Relaxed surfaces of ScAlO3 (Pnma)

Miller indices refer to the conventional cell with roughly a = 5.2 Å, b = 7.2 Å, c = 4.9 Å. A slab's termination, or an adsorbate's site, needn't be the most stable one. Unless it was free, the lattice is the bulk crystal's, which may come from another functional.

A (230) slab (24 Al, 72 O and 24 Sc atoms), relaxed in r2SCAN:
120
Lattice="4.9286 0 0 0 21.2966 0 0 0 27.0169" pbc="T T F"
O 2.68 19.497 7.267
Sc 2.284 17.662 7.831
O 0.305 17.785 7.983
Al 2.462 20.778 8.387
O 4.175 2.455 8.465
O 1.405 4.777 8.613
O 1.676 15.759 8.677
O 1.566 0.94 8.791
Sc 2.381 2.902 8.827
O 3.079 10.847 9.104
O 3.716 7.123 9.24
O 3.99 21.095 9.24
Al 0.11 16.447 9.267
Al 2.552 5.832 9.393
Sc 2.563 8.98 9.37
Sc 4.792 19.208 9.443
O 3.397 17.517 9.568
Al 4.902 1.377 9.698
O 0.626 9.105 9.703
O 1.822 19.702 9.752
Al 2.581 12.103 10.186
O 4.359 15.063 10.195
O 3.233 4.407 10.259
Sc 0.269 4.739 10.517
O 1.42 6.624 10.497
Sc 2.436 15.491 10.541
O 1.036 2.861 10.627
O 0.914 17.382 10.616
Al 4.87 7.694 10.739
O 1.675 13.534 10.684
O 3.473 1.825 10.973
O 4.085 12.452 11.042
Al 2.461 18.337 11.024
Sc 4.851 10.497 11.079
Sc 2.598 21.234 11.139
O 3.423 8.849 11.208
O 3.965 19.381 11.32
O 0.626 0.324 11.404
O 1.851 11.037 11.481
Al 0.063 13.969 11.594
Al 2.538 3.303 11.689
O 4.287 6.316 11.925
O 3.065 16.92 12.086
O 0.959 8.579 12.243
O 1.534 4.787 12.436
O 1.542 19.216 12.354
Sc 2.337 6.74 12.503
O 0.94 15.415 12.524
Sc 0.096 17.354 12.543
Sc 4.855 1.828 12.706
O 4 3.774 12.736
Al 2.478 9.625 12.663
Al 0.039 20.25 12.655
O 3.448 14.414 12.79
Sc 2.598 12.53 12.893
O 3.465 0.014 13.005
O 3.994 10.653 12.996
O 1.895 2.26 13.146
O 0.626 12.916 13.225
Al 4.916 5.264 13.464
Al 2.452 15.875 13.553
O 3.09 8.223 13.792
O 4.359 18.879 13.871
O 1.53 10.486 14.021
O 1.001 21.125 14.012
Sc 0.134 8.609 14.124
O 0.983 6.725 14.227
O 1.536 17.365 14.281
Sc 2.391 19.31 14.311
Al 2.503 0.888 14.362
Al 0.013 11.514 14.354
Sc 2.56 3.784 14.474
O 3.404 5.724 14.493
Sc 4.801 14.398 14.514
O 3.999 16.351 14.581
O 4.007 1.923 14.663
O 3.424 12.559 14.774
O 0.601 4.218 14.931
O 1.823 14.823 15.092
Al 0.073 17.836 15.328
Al 2.527 7.169 15.423
O 4.316 10.102 15.536
O 3.09 20.815 15.613
O 1.501 1.758 15.697
O 0.958 12.289 15.809
Sc 2.386 10.642 15.938
Sc 0.133 21.201 15.878
Al 4.925 2.801 15.993
O 1.621 8.686 15.975
O 1.008 19.314 16.044
O 4.14 7.605 16.333
Al 2.406 13.445 16.278
O 3.378 3.757 16.401
O 3.5 18.277 16.39
Sc 4.9 5.647 16.476
O 3.884 14.515 16.52
Sc 2.734 16.4 16.5
O 1.894 6.075 16.822
Al 0.117 9.036 16.831
O 0.769 16.731 16.758
O 4.286 1.437 17.265
O 3.09 12.034 17.314
Al 2.438 19.762 17.318
O 0.933 3.621 17.448
Sc 2.328 1.93 17.574
Sc 0.099 12.159 17.647
Al 0.088 15.307 17.624
Al 2.575 4.692 17.75
O 1.525 0.043 17.777
O 1.251 14.015 17.777
O 0.615 10.292 17.913
Sc 4.845 18.236 18.19
O 4.03 20.198 18.226
O 4.14 5.38 18.34
O 3.869 16.362 18.404
Al 4.926 0.36 18.63
O 1.711 18.684 18.552
O 2.769 3.354 19.034
Sc 4.748 3.476 19.186
O 0.216 1.641 19.75

A (132) slab (28 Al, 84 O and 28 Sc atoms), relaxed in r2SCAN with the first 56 atoms held:
140
Lattice="10.1771 0 0 2.9749 11.1614 0 0 0 28.0019" pbc="T T F"
O 3.977 9.257 11.829
Sc 10.564 3.549 11.988
O 8.487 3.18 12.052
Sc 5.102 2.968 12.215
O 2.916 6.841 12.264
O 4.407 0.957 12.38
Al 2.869 4.944 12.439
Al 7.958 4.944 12.439
O 6.659 9.304 12.353
O 9.257 0.585 12.526
O 11.509 8.932 12.498
O 2.823 3.047 12.615
Sc 10.814 6.92 12.664
O 7.429 6.709 12.827
Sc 5.352 6.34 12.891
O 1.762 0.631 13.05
O 6.868 1.422 13.251
O 6.367 4.293 13.262
Al 3.016 8.438 13.257
Al 8.105 8.438 13.257
O 11.473 5.083 13.464
Sc 10.858 10.536 13.622
O 8.781 10.167 13.686
Sc 5.396 9.955 13.85
O 10.412 2.667 13.898
O 3.978 5.129 13.987
O 4.702 7.943 14.015
Al 5.277 0.77 14.074
Al 10.366 0.77 14.074
O 8.828 4.758 14.133
O 9.551 7.572 14.16
O 3.117 10.034 14.249
Sc 8.133 2.746 14.298
Sc 2.672 2.165 14.525
O 4.748 2.534 14.461
O 2.056 7.618 14.684
O 3.686 0.118 14.896
Al 5.424 4.263 14.891
Al 10.513 4.263 14.891
O 7.162 8.408 14.886
O 8.792 0.909 15.098
O 6.1 5.992 15.32
Sc 8.177 6.361 15.257
Sc 2.715 5.781 15.484
O 10.706 9.654 15.533
O 1.297 0.955 15.621
O 2.021 3.769 15.649
Al 5.571 7.757 15.708
Al 10.66 7.757 15.708
O 6.147 0.583 15.767
O 6.87 3.397 15.795
O 10.613 5.86 15.883
Sc 8.427 9.733 15.932
O 5.042 9.521 16.096
Sc 2.966 9.152 16.16
O 9.552 3.444 16.318
O 11.686 10.601 7.615
O 7.029 2.365 8.276
O 1.981 2.653 8.389
Al 2.9 10.119 8.539
Sc 7.497 0.446 8.713
O 0.805 0.464 8.837
O 5.024 0.639 8.815
Sc 2.958 0.882 8.878
O 5.087 4.053 8.964
O 8.971 6.393 9.149
O 4.219 9.038 9.149
Al 5.449 2.334 9.24
Al 10.597 2.204 9.271
O 3.616 6.06 9.263
Sc 3.018 4.089 9.389
O 9.919 3.877 9.483
Sc 7.902 3.599 9.608
O 7.121 9.037 9.812
O 8.852 1.522 9.949
Al 5.224 5.524 10.033
Al 10.316 5.694 10.029
O 12.173 9.734 10.05
O 3.743 2.303 10.256
Sc 3.086 7.654 10.293
Sc 7.806 7.204 10.431
O 11.158 7.342 10.423
O 6.988 5.158 10.637
Al 5.494 9.071 10.612
O 5.654 11.034 10.631
O 6.426 2.372 10.764
O 1.713 4.784 10.845
O 5.434 7.2 10.817
O 1.099 1.945 10.94
Al 10.705 9.11 10.892
O 9.995 10.857 10.859
Sc 7.903 10.429 11.076
Sc 3.369 11.079 11.09
O 4.424 4.793 11.485
Al 7.825 1.456 11.572
O 9.079 8.487 11.574
Al 2.76 1.451 11.685
O 9.532 5.542 11.668
Al 2.688 0.074 16.484
Al 7.866 0.123 16.54
O 4.027 7.143 16.495
O 4.469 4.204 16.557
O 9.099 7.878 16.654
Sc 5.397 2.174 16.834
O 3.368 1.808 16.999
Al 7.912 3.57 17.212
O 12.472 10.727 17.233
O 11.831 7.945 17.343
O 7.104 10.32 17.318
Sc 10.336 1.661 17.36
O 8.086 5.418 17.383
Al 2.918 3.649 17.526
O 6.553 7.536 17.509
O 8.064 1.747 17.611
O 2.405 5.448 17.709
Sc 5.688 5.562 17.672
Sc 10.581 5.059 17.796
O 9.827 10.453 17.958
O 1.746 0.034 18.124
Al 3.261 7.06 18.147
Al 8.313 7.166 18.118
O 1.312 3.114 18.232
O 6.416 3.655 18.304
Sc 5.756 9.199 18.546
O 5.278 1.141 18.731
O 3.743 8.819 18.68
Sc 10.51 8.645 18.799
Al 8.159 10.482 18.785
O 9.892 6.589 18.881
Al 2.962 10.436 18.904
O 4.583 6.277 19.011
Sc 3.075 1.277 19.109
O 8.384 8.699 19.133
O 3.899 3.155 19.25
O 9.938 0.997 19.388
Sc 7.96 0.826 19.543
Al 5.629 2.713 19.586
O 11.633 9.929 19.812
O 6.63 10.605 19.804
O 6.889 2.084 20.579

A (211) slab (20 Al, 60 O and 20 Sc atoms), relaxed in r2SCAN with the first 40 atoms held:
100
Lattice="8.7344 0 0 3.1721 9.6701 0 0 0 26.6688" pbc="T T F"
Sc 1.744 4.704 11.243
O 7.374 7.166 11.36
O 1.095 2.732 11.617
O 5.715 5.121 11.666
O 3.007 6.854 11.846
Sc 3.33 9.147 11.854
O 4.129 0.035 12.057
Al 5.953 0.603 12.145
O 5.462 2.42 12.103
Al 7.539 5.438 12.145
O 7.777 1.171 12.234
O 9.616 8.456 12.188
Sc 3.014 1.729 12.437
O 3.338 4.021 12.445
O 9.364 5.755 12.625
O 5.249 8.144 12.674
O 7.705 3.71 12.931
Sc 4.6 6.172 13.048
Al 8.93 2.315 13.244
Al 10.516 7.15 13.244
Sc 7.697 8.128 13.44
O 1.421 0.92 13.558
O 7.049 6.156 13.815
O 2.934 8.545 13.863
O 5.788 0.609 14.044
Sc 6.111 2.901 14.052
O 1.348 3.459 14.255
Al 3.172 4.027 14.343
O 2.681 5.844 14.301
Al 4.758 8.862 14.343
O 3.663 2.21 14.386
O 4.996 4.595 14.431
Sc 8.967 5.154 14.635
O 9.291 7.446 14.643
O 6.582 9.179 14.823
O 8.03 1.898 14.872
O 4.924 7.134 15.129
Sc 10.553 9.596 15.246
Al 4.563 0.904 15.442
Al 6.149 5.739 15.442
O 3.331 9.33 7.76
O 7.508 5.746 8.25
O 2.579 1.365 8.351
Sc 5.104 9.164 8.502
Al 7.899 0.267 9.036
Al 8.921 5.121 9.023
Sc 4.41 1.394 9.185
O 1.372 3.88 9.236
O 7.157 8.979 9.436
O 8.542 1.805 9.476
Sc 6.053 5.486 9.542
O 5.706 3.348 9.634
O 10.016 6.399 9.696
O 4.982 7.371 9.718
Al 1.584 2.182 9.753
O 6.239 0.532 9.862
O 3.698 5.107 10.013
Al 3.199 6.814 10.038
O 11.239 8.517 10.069
Sc 8.953 8.074 10.238
O 3.37 2.389 10.5
O 7.993 4.704 10.534
O 1.722 0.192 10.618
Sc 7.369 2.758 10.814
Al 4.529 3.781 11.035
Al 6.148 8.517 10.993
Sc 1.751 1.933 15.626
O 7.337 4.337 15.651
O 4.208 9.647 15.974
O 5.691 2.202 16.218
O 2.99 4.025 16.23
Sc 3.286 6.314 16.276
Al 9.175 7.433 16.444
O 8.657 9.237 16.449
Al 7.513 2.717 16.513
O 9.81 5.74 16.571
O 7.432 6.878 16.722
O 3.326 1.206 16.804
O 10.915 8.058 16.772
O 9.293 2.965 16.892
Sc 6.337 8.605 16.98
O 5.306 5.352 17.061
O 7.717 0.847 17.562
Sc 4.422 3.498 17.6
Al 3.499 9.274 17.598
Al 1.734 4.482 17.781
O 4.556 7.831 17.884
Sc 5.713 0.75 18.139
O 7.015 3.22 18.202
Sc 7.36 5.212 18.287
O 3.172 5.506 18.334
Al 4.731 6.257 18.613
Al 3 1.266 18.665
O 2.367 2.975 18.651
O 7.14 9.331 18.664
O 1.269 0.672 18.78
Sc 8.998 2.527 18.819
O 4.633 2.078 19.016
O 9.125 4.597 18.989
O 6.07 5.857 19.567
